Relaxed structures from a DFT study of interstitial H at the P core of the 90° Shockley partial in InP (F-43m)

They can include metastable forms and reference structures, such as a clean host or a free molecule. Learned potentials proposed many of the starting structures, and made any amorphous part.

The defect in the dipole's cell (HIn288P288, charge -1), relaxed in r2SCAN:
577
Lattice="20.4103 -20.5032 0.021 22.9027 20.5032 -0.0398 0 0 16.707" pbc="T T T"
P 11.413 -10.684 0.009
P 21.135 -7.268 0.005
P 28.302 -7.266 0.009
In 8.954 -6.371 0.006
In 23.544 -6.4 0.004
In 30.7 -6.428 0.025
P 30.767 -3.877 0.026
P 8.855 -3.815 0.007
P 23.678 -3.845 0.009
In 18.929 -2.993 0
In 26.083 -2.961 -0.001
P 19.357 -0.46 -0.005
P 26.494 -0.426 -0.006
In 8.188 0.405 0.029
P 36.879 2.943 -0.016
P 22.07 2.985 -0.005
P 29.333 2.953 -0.001
In 17.378 3.892 -0.003
In 24.491 3.856 -0.006
P 31.874 6.325 0.018
P 17.444 6.435 0.002
P 24.6 6.415 -0.006
In 34.292 7.231 -0.025
In 19.834 7.277 -0.007
In 27.02 7.265 0
P 12.647 9.793 -0.019
P 19.845 9.829 -0.007
P 27.054 9.828 -0.013
In 15.043 10.62 0.023
In 22.239 10.69 -0.017
In 29.475 10.678 -0.007
P 22.188 13.248 -0.03
P 29.444 13.242 -0.027
In 17.395 14.021 -0.018
P 3.543 -0.441 0.057
In 31.816 3.728 0.081
P 15.012 13.166 0.071
In 33.164 -3.105 0.244
In 14.543 0.59 0.196
P 33.902 -0.632 0.833
In 12.054 0.594 1.462
P 35.973 -0.636 1.711
P 12.754 -3.724 1.925
In 12.674 -6.303 2.023
P 29.967 -0.479 2.025
In 40.891 0.451 2.035
P 11.423 3.037 2.013
In 6.756 3.896 2.028
In 13.786 3.939 2.047
In 9.066 7.282 2.03
P 20.853 16.635 2.041
In 23.237 17.507 2.037
P 22.874 20.055 2.041
P 17.631 -17.507 2.073
In 20.039 -16.646 2.084
P 19.915 -14.093 2.085
P 27.083 -14.061 2.065
In 15.023 -13.272 2.087
In 22.322 -13.24 2.087
P 15.034 -10.692 2.085
P 22.288 -10.684 2.087
P 29.449 -10.681 2.078
In 31.86 -9.901 2.088
In 10.214 -9.771 2.102
In 17.462 -9.829 2.09
In 24.688 -9.818 2.09
P 31.845 -7.367 2.093
P 17.515 -7.263 2.098
P 24.722 -7.265 2.091
P 10.233 -7.183 2.093
In 19.942 -6.41 2.095
In 27.123 -6.413 2.091
P 20.089 -3.851 2.105
P 27.221 -3.859 2.086
P 5.228 -3.817 2.094
In 36.51 -3.142 2.071
In 22.513 -2.973 2.095
In 29.62 -3.024 2.103
In 7.651 -2.916 2.133
In 15.28 -2.933 2.059
P 15.901 -0.447 2.118
P 22.885 -0.429 2.097
In 4.791 0.43 2.123
In 18.275 0.416 2.111
In 25.307 0.456 2.059
P 4.392 2.976 2.064
P 18.507 2.973 2.085
P 25.686 2.999 2.089
In 35.527 3.716 2.058
In 20.899 3.847 2.089
In 28.143 3.833 2.09
P 35.5 6.314 2.054
P 21.006 6.406 2.084
P 28.232 6.401 2.089
P 13.84 6.473 2.08
In 30.673 7.226 2.108
In 16.247 7.253 2.09
In 23.406 7.276 2.083
P 16.25 9.797 2.104
P 23.439 9.837 2.075
P 30.706 9.812 2.081
In 18.639 10.654 2.084
In 25.849 10.698 2.073
P 18.594 13.206 2.077
P 25.816 13.26 2.06
In 20.978 14.079 2.063
In 28.232 14.126 2.063
In 34.227 -6.546 2.202
P 7.244 -0.377 2.248
P 33.018 2.865 2.215
P 34.167 -4.011 2.366
In 32.297 0.395 2.572
P 12.319 -0.422 3.853
In 37.104 0.427 3.931
P 39.586 -0.438 4.029
P 13.86 -7.187 4.146
In 11.647 -2.887 4.085
In 1.154 0.435 4.147
In 28.816 0.42 4.084
P 14.921 2.969 4.122
P 36.852 2.969 4.117
P 7.874 3.104 4.139
In 39.29 3.837 4.111
In 10.265 3.938 4.112
P 10.256 6.48 4.12
In 34.303 7.233 4.148
P 29.512 13.314 4.146
In 24.583 14.09 4.147
P 24.449 16.645 4.13
In 19.647 17.523 4.109
P 21.232 -17.519 4.171
In 23.632 -16.66 4.177
P 16.277 -14.106 4.167
P 23.509 -14.106 4.176
In 18.698 -13.248 4.171
In 25.903 -13.25 4.171
P 11.42 -10.682 4.183
P 18.678 -10.689 4.173
P 25.855 -10.699 4.176
In 28.252 -9.87 4.171
In 13.833 -9.772 4.164
In 21.093 -9.832 4.175
P 21.141 -7.275 4.177
P 28.248 -7.331 4.179
In 30.662 -6.594 4.186
In 16.311 -6.37 4.182
In 23.547 -6.402 4.177
In 9.034 -6.24 4.184
P 30.631 -4.074 4.172
P 37.715 -3.91 4.166
P 16.427 -3.807 4.193
P 23.684 -3.848 4.179
P 9.069 -3.633 4.192
In 3.948 -2.992 4.175
In 18.894 -2.972 4.189
In 26.09 -2.982 4.173
P 3.553 -0.449 4.17
P 26.423 -0.435 4.167
In 14.715 0.396 4.196
In 21.754 0.438 4.211
P 29.343 2.948 4.196
P 22.075 2.988 4.18
In 17.312 3.818 4.165
In 24.492 3.865 4.174
P 31.875 6.344 4.221
P 17.412 6.376 4.175
P 24.61 6.427 4.171
In 19.806 7.241 4.172
In 12.654 7.285 4.17
In 27.03 7.289 4.169
P 12.642 9.823 4.175
P 19.833 9.798 4.168
P 27.079 9.857 4.16
In 15.054 10.602 4.198
In 22.227 10.671 4.164
In 29.503 10.732 4.158
P 15.036 13.139 4.237
P 22.183 13.229 4.151
In 17.4 14.038 4.167
P 19.334 -0.439 4.253
In 31.84 3.759 4.298
In 32.924 -3.134 4.442
In 8.364 0.587 4.378
P 32.244 -0.644 5.071
In 10.847 0.587 5.652
P 30.195 -0.625 5.98
P 36.169 -0.506 6.066
In 40.828 0.431 6.126
P 17.603 -17.519 6.243
P 15.055 -10.657 6.248
In 29.591 -3.117 6.247
In 36.517 -3.055 6.235
P 11.43 3.036 6.176
In 35.637 3.841 6.248
In 13.82 3.855 6.225
P 13.833 6.411 6.242
P 35.558 6.403 6.236
In 9.067 7.278 6.222
In 25.846 10.682 6.25
P 18.602 13.192 6.244
P 25.807 13.242 6.236
In 20.978 14.09 6.233
In 28.222 14.102 6.231
P 20.845 16.65 6.202
In 23.231 17.522 6.212
P 22.86 20.072 6.181
In 20.021 -16.662 6.256
P 19.904 -14.104 6.263
P 27.082 -14.065 6.274
In 22.313 -13.25 6.265
In 15.072 -13.224 6.256
P 22.28 -10.692 6.267
P 29.45 -10.679 6.264
In 31.856 -9.878 6.29
In 10.218 -9.768 6.27
In 17.482 -9.816 6.26
In 24.679 -9.826 6.261
P 17.533 -7.257 6.256
P 24.711 -7.273 6.269
P 31.845 -7.339 6.3
P 10.233 -7.181 6.27
In 34.243 -6.547 6.336
In 19.958 -6.406 6.265
In 27.115 -6.442 6.271
In 12.674 -6.303 6.259
P 20.108 -3.851 6.264
P 27.195 -3.89 6.273
P 5.208 -3.848 6.255
P 12.742 -3.719 6.268
In 22.532 -2.977 6.272
In 7.618 -2.924 6.259
In 15.248 -2.916 6.305
P 6.998 -0.436 6.312
P 22.94 -0.438 6.282
In 4.633 0.425 6.293
In 18.111 0.427 6.329
In 25.345 0.462 6.278
P 4.383 2.982 6.253
P 18.48 2.972 6.264
P 25.682 3.007 6.267
In 20.885 3.838 6.264
In 6.757 3.888 6.255
In 28.124 3.856 6.254
P 20.999 6.399 6.263
P 28.229 6.419 6.262
In 16.233 7.228 6.264
In 23.402 7.267 6.259
In 30.659 7.272 6.28
P 16.251 9.773 6.278
P 23.435 9.827 6.253
P 30.701 9.845 6.254
In 18.638 10.641 6.255
P 34.206 -4.006 6.42
P 15.65 -0.379 6.425
P 33.222 2.935 6.384
In 33.88 0.452 6.698
P 10.576 -0.438 8.028
In 37.373 0.398 8.121
In 29.114 0.435 8.245
P 21.218 -17.522 8.348
P 16.282 -14.093 8.349
In 25.895 -13.198 8.346
In 13.846 -9.801 8.345
In 28.278 -9.812 8.349
P 13.898 -7.231 8.323
P 37.71 -3.939 8.31
P 16.49 -3.844 8.349
In 11.272 -2.906 8.258
P 39.76 -0.457 8.259
P 26.634 -0.43 8.284
In 1.115 0.427 8.345
P 36.882 2.931 8.312
P 7.932 2.981 8.321
P 29.389 2.981 8.315
P 14.999 3.104 8.338
In 10.292 3.894 8.276
In 39.292 3.85 8.306
P 10.252 6.441 8.304
In 12.653 7.251 8.33
In 34.309 7.251 8.33
P 12.643 9.793 8.347
P 27.055 9.824 8.344
In 22.237 10.693 8.34
P 29.443 13.244 8.329
P 22.186 13.251 8.327
In 17.4 14.017 8.327
In 24.59 14.105 8.323
P 24.46 16.661 8.303
In 19.65 17.489 8.297
In 23.615 -16.657 8.356
P 23.512 -14.098 8.354
In 18.702 -13.239 8.354
P 11.42 -10.668 8.364
P 18.679 -10.678 8.354
P 25.874 -10.65 8.352
In 21.095 -9.822 8.356
P 21.143 -7.263 8.359
P 28.306 -7.259 8.362
In 8.954 -6.37 8.363
In 16.34 -6.397 8.35
In 23.554 -6.395 8.361
In 30.708 -6.428 8.382
P 30.784 -3.863 8.37
P 8.854 -3.815 8.363
P 23.703 -3.836 8.362
In 3.969 -2.98 8.35
In 18.938 -2.988 8.361
In 26.116 -2.962 8.366
P 19.37 -0.455 8.358
P 3.539 -0.442 8.412
In 8.188 0.405 8.385
In 21.78 0.436 8.361
P 22.072 2.987 8.355
In 31.863 3.804 8.408
In 17.375 3.897 8.355
In 24.491 3.86 8.359
P 17.441 6.439 8.358
P 24.601 6.418 8.352
P 31.881 6.378 8.361
In 19.831 7.281 8.351
In 27.023 7.261 8.358
P 19.842 9.832 8.351
In 15.05 10.593 8.364
In 29.474 10.681 8.351
P 15.027 13.132 8.392
In 33.2 -3.12 8.571
In 14.539 0.593 8.555
P 33.983 -0.65 9.072
In 12.052 0.595 9.818
P 36.014 -0.635 10.031
P 12.755 -3.722 10.279
P 17.622 -17.507 10.428
In 20.033 -16.648 10.439
P 19.914 -14.094 10.44
P 27.082 -14.058 10.42
In 15.03 -13.269 10.439
In 22.321 -13.238 10.442
P 15.04 -10.689 10.438
P 22.292 -10.681 10.441
P 29.445 -10.676 10.435
In 31.85 -9.885 10.449
In 17.467 -9.825 10.444
In 24.692 -9.812 10.445
P 24.732 -7.258 10.446
P 10.234 -7.182 10.448
In 27.132 -6.399 10.449
In 12.675 -6.301 10.379
In 36.531 -3.146 10.409
In 15.282 -2.931 10.413
P 30.025 -0.455 10.431
P 22.977 -0.427 10.437
In 25.44 0.436 10.408
In 40.858 0.448 10.372
P 4.392 2.977 10.419
P 11.422 3.038 10.368
P 18.507 2.978 10.441
P 25.714 2.99 10.431
In 35.541 3.713 10.396
In 28.173 3.804 10.448
In 6.755 3.898 10.383
In 13.784 3.94 10.403
In 20.899 3.852 10.446
P 35.511 6.314 10.404
P 21.005 6.41 10.44
P 28.247 6.381 10.435
P 13.839 6.474 10.437
In 9.064 7.286 10.385
In 16.246 7.257 10.448
In 23.406 7.278 10.441
P 23.438 9.839 10.431
P 30.708 9.815 10.437
In 18.634 10.661 10.44
In 25.849 10.697 10.429
P 18.586 13.214 10.434
P 25.814 13.259 10.416
In 20.972 14.084 10.417
In 28.231 14.125 10.421
P 20.842 16.64 10.393
In 23.228 17.51 10.39
P 22.85 20.057 10.387
In 10.217 -9.77 10.46
P 17.524 -7.259 10.452
P 31.835 -7.346 10.465
In 34.246 -6.61 10.521
In 19.953 -6.404 10.45
P 5.226 -3.818 10.451
P 20.112 -3.844 10.459
P 27.254 -3.843 10.452
In 22.542 -2.965 10.453
In 29.662 -3.006 10.468
In 7.649 -2.916 10.488
P 15.903 -0.444 10.472
In 4.787 0.431 10.479
In 18.275 0.421 10.467
P 33.024 2.924 10.528
In 30.679 7.23 10.472
P 16.247 9.801 10.462
P 34.217 -4.094 10.643
P 7.24 -0.377 10.603
In 32.38 0.445 10.707
P 12.318 -0.422 12.207
H 34.512 -0.713 12.327
In 37.111 0.414 12.348
In 11.646 -2.888 12.439
P 39.589 -0.441 12.391
P 21.229 -17.518 12.525
In 23.629 -16.657 12.531
P 16.274 -14.111 12.522
P 23.511 -14.103 12.529
In 18.695 -13.25 12.526
In 25.905 -13.241 12.526
P 11.423 -10.69 12.538
P 18.68 -10.69 12.527
P 25.862 -10.688 12.531
In 13.834 -9.774 12.518
In 21.095 -9.83 12.53
In 28.258 -9.847 12.528
P 21.151 -7.272 12.532
P 28.26 -7.305 12.539
P 13.863 -7.189 12.499
In 16.313 -6.369 12.534
In 23.558 -6.395 12.535
In 9.033 -6.241 12.539
P 37.698 -3.896 12.533
P 16.433 -3.806 12.544
P 23.714 -3.841 12.535
P 9.068 -3.635 12.546
In 3.941 -2.991 12.528
In 18.902 -2.97 12.535
P 3.541 -0.448 12.521
P 26.536 -0.431 12.532
In 1.138 0.434 12.495
In 14.714 0.397 12.548
In 21.788 0.432 12.536
P 14.921 2.969 12.475
P 22.089 2.985 12.525
P 36.837 2.958 12.476
P 7.874 3.105 12.493
In 17.311 3.825 12.52
In 39.276 3.831 12.469
In 10.264 3.941 12.466
In 24.511 3.851 12.522
P 17.41 6.383 12.534
P 24.618 6.417 12.519
P 10.256 6.483 12.474
In 19.804 7.247 12.527
In 34.309 7.222 12.503
In 12.653 7.292 12.523
In 27.039 7.275 12.517
P 12.641 9.83 12.528
P 19.829 9.803 12.523
P 27.082 9.847 12.51
In 22.224 10.675 12.518
In 29.505 10.726 12.517
P 22.176 13.233 12.505
P 29.512 13.309 12.501
In 17.388 14.051 12.524
In 24.578 14.092 12.501
P 24.441 16.648 12.483
In 19.637 17.519 12.469
In 30.659 -6.509 12.556
P 30.638 -3.98 12.586
In 26.127 -2.966 12.555
P 19.357 -0.438 12.592
P 29.358 2.944 12.56
P 31.884 6.334 12.576
In 15.053 10.609 12.561
P 15.027 13.145 12.601
In 33.007 -3.226 12.704
In 28.994 0.378 12.654
In 8.364 0.588 12.731
In 31.836 3.744 12.652
P 33.18 -0.691 12.827
In 10.847 0.588 14.005
P 36.229 -0.473 14.546
In 40.822 0.429 14.495
P 11.43 3.037 14.528
P 22.856 20.073 14.539
P 17.596 -17.52 14.602
In 20.015 -16.663 14.61
P 19.904 -14.104 14.617
P 27.084 -14.063 14.627
In 15.059 -13.239 14.611
In 22.314 -13.247 14.618
P 15.049 -10.669 14.602
P 22.285 -10.688 14.621
P 29.452 -10.673 14.616
In 31.854 -9.86 14.638
In 10.218 -9.776 14.623
In 17.476 -9.822 14.613
In 24.685 -9.814 14.615
P 17.53 -7.263 14.608
P 24.726 -7.261 14.626
P 31.846 -7.321 14.649
P 10.233 -7.187 14.623
In 19.955 -6.409 14.616
In 27.129 -6.404 14.631
In 12.673 -6.306 14.612
P 20.106 -3.855 14.612
P 27.249 -3.857 14.646
P 5.206 -3.848 14.605
P 12.742 -3.722 14.619
In 22.531 -2.98 14.616
In 36.518 -3.023 14.618
In 7.617 -2.924 14.611
P 30.315 -0.48 14.639
P 22.939 -0.441 14.62
In 4.63 0.425 14.642
In 25.352 0.445 14.607
P 4.383 2.983 14.605
P 18.484 2.97 14.611
P 25.692 2.997 14.618
In 20.891 3.834 14.607
In 35.607 3.801 14.615
In 6.757 3.891 14.608
In 13.821 3.856 14.577
In 28.137 3.855 14.624
P 13.834 6.413 14.592
P 21.002 6.396 14.611
P 28.23 6.418 14.616
P 35.547 6.373 14.594
In 16.231 7.238 14.623
In 9.068 7.284 14.575
In 23.406 7.262 14.606
In 30.666 7.25 14.643
P 16.245 9.786 14.645
P 23.436 9.824 14.602
P 30.704 9.829 14.61
In 18.635 10.648 14.61
In 25.847 10.679 14.597
P 18.593 13.199 14.601
P 25.806 13.24 14.585
In 20.971 14.093 14.59
In 28.22 14.101 14.583
P 20.836 16.652 14.564
In 23.224 17.522 14.568
In 34.243 -6.522 14.709
In 15.249 -2.917 14.654
In 29.618 -2.904 14.665
P 6.996 -0.436 14.663
In 18.117 0.425 14.665
P 33.183 2.889 14.748
P 34.203 -3.984 14.795
P 15.655 -0.381 14.772
In 33.813 0.4 15.063
P 10.576 -0.439 16.379
In 11.273 -2.907 16.609
P 39.785 -0.455 16.646
In 28.952 0.396 16.558
In 37.409 0.419 16.566
In 10.293 3.895 16.628
P 21.219 -17.522 16.7
In 23.616 -16.658 16.708
P 16.28 -14.09 16.705
P 23.512 -14.099 16.706
In 18.701 -13.239 16.707
In 25.895 -13.199 16.699
P 18.675 -10.679 16.707
P 25.873 -10.652 16.705
In 13.838 -9.811 16.696
In 21.091 -9.825 16.708
In 28.277 -9.815 16.702
P 13.893 -7.24 16.676
In 16.334 -6.403 16.701
P 37.703 -3.937 16.685
P 16.483 -3.849 16.699
In 3.97 -2.98 16.701
In 1.121 0.427 16.697
In 21.761 0.436 16.691
P 7.933 2.981 16.673
P 15.001 3.103 16.69
In 39.29 3.856 16.665
P 10.254 6.442 16.655
In 12.655 7.251 16.678
In 24.591 14.103 16.673
P 24.462 16.659 16.653
In 19.645 17.489 16.666
